Relaxed structures: amorphous Co34Fe34B32

A learned potential made each cell by melting and quenching, and DFT then relaxed it at 0 K.

A cell of the glass, with its volume free (32 B, 34 Co and 34 Fe atoms), relaxed in r2SCAN:
100
Lattice="9.7824 0 0 0 9.7824 0 0 0 9.7824" pbc="T T T"
B 4.5 8.881 0.197
Fe 9.478 4.661 0.309
Co 2.924 4.776 0.404
Fe 8.975 1.591 0.561
B 7.797 3.321 0.557
B 3.006 2.792 0.671
Co 5.744 7.165 0.69
Co 8.458 7.25 0.726
Co 6.707 9.501 0.66
Fe 4.871 1.112 1.023
Co 5.051 3.466 1.196
B 4.613 5.486 1.337
B 0.552 8.353 1.329
Co 1.312 0.56 1.441
Fe 6.891 5.129 1.363
Fe 1.186 6.202 1.438
B 3.269 9.577 1.461
Fe 1.14 3.168 1.78
B 3.196 6.234 2.018
Co 8.727 9.415 1.98
Co 6.98 1.685 2.148
B 8.876 5.764 2.056
Fe 4.907 8.599 2.298
Co 3.204 2.03 2.408
Co 8.572 3.537 2.412
Co 2.318 8.115 2.462
B 9.402 1.476 2.671
B 6.777 9.406 2.743
Co 7.325 7.339 2.839
B 5.073 2.36 2.905
Fe 3.793 4.316 2.968
Fe 5.084 6.295 3.228
Co 9.732 7.363 3.206
B 1.542 1.609 3.318
Fe 0.489 4.868 3.433
B 7.916 5.319 3.408
Co 6.366 3.735 3.598
Co 3.522 0.11 3.728
Fe 0.76 9.555 3.698
B 7.891 2.263 3.887
Co 2.433 6.117 3.921
B 3.789 7.857 4.015
Co 2.032 3.377 4.223
Fe 5.983 1.066 4.298
Fe 8.227 9.759 4.297
Fe 5.925 8.344 4.492
Fe 0.034 2.126 4.571
Fe 4.208 2.589 4.945
B 5.072 4.807 4.859
Co 6.799 5.989 4.891
Fe 8.514 4.072 5.02
B 3.323 4.677 5.111
B 9.742 8.202 5.084
Co 2.102 8.124 5.207
Fe 2.11 1.05 5.431
Fe 9.692 6.145 5.454
B 0.7 3.992 5.606
Fe 4.288 6.727 5.761
Co 7.697 1.883 5.871
Fe 4.325 9.515 5.95
Fe 6.511 3.927 6.122
Fe 7.976 7.74 6.089
Fe 9.764 0.076 6.289
Co 2.092 5.636 6.424
Co 6.739 9.677 6.444
B 7.998 5.39 6.601
Co 2.239 3.148 6.685
B 5.753 7.955 6.66
Co 5.454 1.967 6.836
Co 4.31 4.497 6.851
Fe 9.701 2.31 6.997
B 3.487 1.412 7.119
Fe 0.73 7.766 7.179
Co 6.247 6.148 7.295
B 2.714 7.303 7.396
Co 2.565 9.314 7.433
Co 0.068 4.542 7.51
B 1.739 1.396 7.6
B 8.856 8.732 7.94
B 5.733 3.632 7.972
Fe 7.952 0.87 8.192
B 2.392 4.433 8.193
B 3.405 5.899 8.197
Fe 8.718 6.553 8.159
Co 4.457 7.683 8.268
Co 5.145 0.275 8.39
Co 7.485 4.395 8.493
Fe 6.883 8.236 8.502
Fe 3.919 2.837 8.639
Co 0.561 0.181 8.779
B 8.868 2.975 8.82
Co 1.377 6.141 8.812
Co 1.289 2.821 9.13
Fe 5.138 5.209 9.161
Fe 6.439 2.257 9.305
B 7.052 6.206 9.257
B 0.204 7.886 9.296
Fe 2.914 0.819 9.427
Fe 2.338 8.171 9.681
B 8.625 9.198 9.693

A cell of the glass, with its volume free (32 B, 34 Co and 34 Fe atoms), relaxed in r2SCAN:
100
Lattice="9.7867 0 0 0 9.7867 0 0 0 9.7867" pbc="T T T"
B 8.504 0.894 0.278
Fe 5.833 5.628 0.406
Fe 2.503 9.446 0.449
Fe 6.449 0.706 0.541
Co 6.172 3.104 0.511
Co 1.7 6.28 0.466
Co 8.262 6.639 0.475
Fe 2.114 3.342 0.612
B 8.58 8.773 0.592
Co 9.616 4.503 0.828
B 3.606 5.137 0.952
Fe 3.99 7.145 1.291
Co 6.497 8.186 1.283
Co 8.288 2.529 1.383
B 7.585 4.62 1.381
Co 0.917 1.402 1.459
Co 0.526 8.45 1.599
B 3.2 1.59 1.784
B 5.199 1.798 1.83
Co 4.229 3.494 1.849
Fe 4.466 9.629 1.789
B 2.154 7.401 2.046
B 8.418 7.859 2.101
Co 8.504 0.186 2.32
B 0.707 3.552 2.345
Fe 0.241 6.157 2.637
Fe 2.534 5.317 2.766
Co 5.072 5.597 2.809
Fe 7.347 6.223 2.822
B 3.365 8.336 3.022
Co 2.355 2.895 3.089
Fe 6.362 3.398 3.141
Fe 8.679 4.136 3.109
Fe 6.338 0.616 3.161
Co 2.389 0.429 3.278
B 7.204 8.421 3.347
B 0.451 9.669 3.327
B 7.994 2.03 3.403
Co 5.276 7.885 3.595
Co 0.214 1.88 3.784
B 4.152 4.039 3.77
Fe 1.6 7.882 3.843
Co 4.472 1.909 3.865
B 4.327 9.67 3.861
Fe 9.081 8.097 4.081
Fe 0.937 4.121 4.506
B 7.414 4.98 4.454
B 1.485 6.085 4.659
Fe 8.182 0.484 4.845
B 2.141 1.904 4.757
Fe 3.705 6.094 4.816
Fe 6.951 6.987 5.183
Fe 8.271 3.137 5.295
Fe 9.216 5.881 5.278
Fe 3.246 8.652 5.254
Fe 5.619 4.413 5.355
Co 5.631 9.675 5.399
Fe 1.061 0.162 5.471
Co 3.358 3.452 5.474
B 5.04 7.719 5.64
Fe 6.17 2.097 5.853
Fe 3.505 1.168 6.248
B 7.483 5.114 6.182
Co 1.094 7.536 6.172
Co 1.137 2.674 6.393
Co 1.988 5.201 6.458
Fe 8.695 8.486 6.462
B 7.227 0.243 6.747
B 4.012 4.866 6.801
Co 9.167 1.19 6.997
B 4.363 9.021 7.014
B 7.041 3.726 7.06
Co 3.853 6.999 7.055
Fe 9.22 4.128 7.213
Co 6.23 8.168 7.226
B 0.352 6.055 7.391
B 0.553 9.337 7.409
Fe 5.848 5.77 7.57
Fe 8.098 6.553 7.658
Co 2.412 8.768 7.778
Fe 5.575 0.767 7.896
Co 2.953 3.225 7.923
Co 5.222 3.417 7.869
B 1.977 6.646 7.956
Co 1.821 1.307 8.208
B 3.623 0.381 8.314
Fe 7.484 2.07 8.345
Co 1.257 4.556 8.634
Co 7.756 9.24 8.653
Co 3.583 5.446 8.784
Fe 0.277 7.698 8.75
Fe 7.64 4.461 9.041
B 9.439 5.667 8.989
Co 9.749 2.556 9.139
B 3.018 7.423 9.148
B 6.618 7.357 9.107
Co 4.728 8.524 9.178
Co 0.282 0.102 9.327
Fe 4.134 1.699 9.723
B 4.303 3.831 9.677

A cell of the glass, with its volume free (32 B, 34 Co and 34 Fe atoms), relaxed in r2SCAN:
100
Lattice="9.7676 0 0 0 9.7676 0 0 0 9.7676" pbc="T T T"
Fe 8.254 0.027 0.194
B 6.172 8.995 0.184
Co 0.028 1.952 0.364
Fe 4.351 3.5 0.379
B 9.518 8.154 0.403
B 4.168 6.298 0.476
B 7.698 2.093 0.551
B 3.339 1.722 0.678
Co 4.036 9.462 0.804
Fe 2.368 5.335 0.868
B 9.132 5.87 1.349
Co 8.689 3.856 1.47
Co 5.602 7.553 1.543
Co 6.314 3.19 1.638
B 2.129 8.775 1.58
Fe 7.078 5.7 1.767
Co 0.792 7.158 1.854
Fe 6.575 0.172 2.012
Fe 0.075 9.531 2.014
Co 8.136 7.851 2.12
Fe 2.229 0.965 2.225
Fe 2.725 3.26 2.193
Fe 4.76 5.154 2.184
Fe 3.233 7.165 2.196
Co 4.63 1.696 2.312
B 0.562 2.721 2.279
Fe 8.514 1.632 2.457
Co 0.901 4.704 2.518
B 2.801 5.239 2.978
Fe 4.248 9.024 3.233
B 6.492 8.228 3.315
Co 8.951 5.777 3.464
B 5.893 6.555 3.535
Fe 6.918 4.364 3.631
B 9.581 7.748 3.595
Co 1.611 8.716 3.589
Co 6.669 1.926 3.821
B 3.125 2.094 3.875
Co 9.174 3.396 3.955
Co 4.67 3.513 3.971
Fe 0.797 1.414 4.099
Fe 8.281 9.493 4.134
B 6.13 9.76 4.066
B 2.784 0.446 4.303
Co 3.992 6.149 4.314
Co 1.432 6.342 4.429
Fe 2.202 3.973 4.528
B 8.451 1.786 4.833
Co 7.804 7.239 4.833
Fe 4.665 1.051 4.988
Co 5.511 8.066 5.107
B 0.221 4.711 5.227
B 8.149 4.918 5.292
Co 6.143 5.549 5.442
B 1.515 9.761 5.421
Co 3.051 8.35 5.464
B 0.751 2.875 5.618
Fe 0.302 8.142 5.612
B 2.77 5.694 5.853
Fe 6.991 0.71 5.952
Fe 2.574 1.874 5.962
Fe 6.481 3.148 5.953
Co 4.129 4.232 6.215
Fe 9.432 0.668 6.304
B 8.134 8.649 6.33
Co 8.85 3.305 6.422
Fe 9.179 6.124 6.706
Co 4.314 6.7 6.657
B 4.531 2.179 6.776
Fe 1.594 4.323 6.907
Fe 4.72 9.433 7.017
Fe 6.703 7.213 7.123
Co 1.71 6.798 7.215
B 5.507 5.275 7.402
Fe 1.727 9.476 7.436
B 5.904 1.404 7.65
B 3.224 8.011 7.576
B 3.269 3.207 7.716
Co 7.474 4.832 7.739
Co 0.965 2.077 7.757
Co 9.392 8.389 8.046
Co 6.973 9.367 8.022
Fe 5.547 3.346 8.193
Co 7.914 2.036 8.253
Co 3.579 5.28 8.449
B 9.567 0.616 8.453
Co 3.69 1.428 8.508
Fe 9.571 3.986 8.737
B 1.563 5.279 8.707
B 3.382 9.249 8.713
Fe 4.89 7.714 8.897
Co 0.082 6.382 9.29
Co 2.118 3.284 9.389
B 7.366 3.679 9.519
Fe 5.932 5.449 9.521
Fe 7.552 7.34 9.514
Fe 2.352 7.523 9.528
Fe 1.692 0.392 9.714
Co 5.917 1.252 9.692
B 8.17 5.269 9.716

A cell of the glass, with its volume free (32 B, 34 Co and 34 Fe atoms), relaxed in r2SCAN:
100
Lattice="9.7692 0 0 0 9.7692 0 0 0 9.7692" pbc="T T T"
Fe 8.305 6.911 0.04
B 7.347 0.742 0.118
B 2.818 2.827 0.074
Fe 1.306 1.325 0.244
Co 8.571 2.511 0.17
Co 4.9 2.873 0.253
Co 6.975 4.248 0.337
B 3.636 1.223 0.531
B 2.338 8.029 0.937
Co 6.134 6.438 1.038
Co 3.29 4.549 1.132
B 0.859 9.129 1.101
Co 6.956 8.795 1.166
Fe 0.683 6.952 1.317
B 8.995 8.475 1.344
B 5.282 4.635 1.364
Co 9.106 4.99 1.414
Fe 4.406 8.134 1.492
B 2.748 6.454 1.561
Fe 8.805 0.76 1.799
Fe 6.349 1.457 1.758
Co 0.548 2.902 1.928
Co 2.698 9.767 1.921
Fe 2.903 2.362 2.191
B 1.07 0.956 2.416
Fe 7.986 3.16 2.436
Co 8.113 7.075 2.558
B 5.642 9.466 2.583
Co 5.169 3.258 2.779
Fe 4.394 5.945 2.779
B 6.085 7.654 2.759
B 4.175 0.827 3.027
Fe 1.661 5.132 2.96
Fe 6.692 5.163 3.008
Co 2.333 7.595 3.206
Fe 0.274 8.788 3.233
B 0.207 6.7 3.306
B 7.613 1.445 3.481
B 3.43 4.111 3.6
B 9.652 3.558 3.694
Co 7.49 9.167 3.681
Fe 9.58 1.444 3.942
Co 4.478 8.629 3.949
Co 1.69 2.955 4.123
Co 8.83 5.223 4.079
Fe 5.781 1.036 4.192
Fe 2.233 0.425 4.286
Co 7.162 3.217 4.598
Co 3.86 2.297 4.656
Fe 6.178 6.85 4.738
Co 3.669 6.382 4.833
Co 5.169 4.362 4.968
B 9.204 9.47 4.99
B 0.801 4.503 5.054
Fe 8.605 7.433 5.109
Fe 1.161 6.502 5.165
B 2.851 8.152 5.203
Co 7.886 1.157 5.604
Fe 2.776 4.516 5.657
Co 9.285 3.202 5.767
B 4.542 7.846 5.845
B 0.297 1.001 5.952
B 9.33 5.351 6.038
Fe 1.122 8.679 5.999
Fe 6.293 9.091 5.985
Co 3.759 0.096 6.15
Co 7.3 5.209 6.172
Fe 5.642 1.965 6.272
Fe 2.082 2.335 6.368
B 4.153 3.318 6.578
B 7.119 7.267 6.724
B 7.518 2.928 6.757
Fe 4.804 5.752 6.893
Fe 8.857 9.212 7.056
Co 2.601 6.625 7.174
Co 0.979 4.613 7.292
B 2.672 8.595 7.342
Co 8.985 6.733 7.468
B 5.364 0.35 7.579
Co 1.486 0.491 7.719
Fe 9.503 2.092 7.82
Fe 5.881 3.728 7.848
Co 4.687 8.185 7.778
Co 7.182 1.31 8.011
Fe 3.838 1.766 8.128
Fe 3.278 4.237 8.298
Fe 8.432 4.406 8.254
B 1.789 2.622 8.379
Co 6.487 6.242 8.422
Fe 7.057 8.636 8.388
Fe 1.072 7.832 8.76
B 1.877 5.703 8.872
B 0.174 5.758 9.21
Fe 3.102 9.261 9.255
Co 9.125 9.677 9.344
B 5.019 4.953 9.393
Fe 3.763 6.644 9.438
Co 5.34 0.317 9.554
B 5.559 7.937 9.577
Co 1.025 3.952 9.666
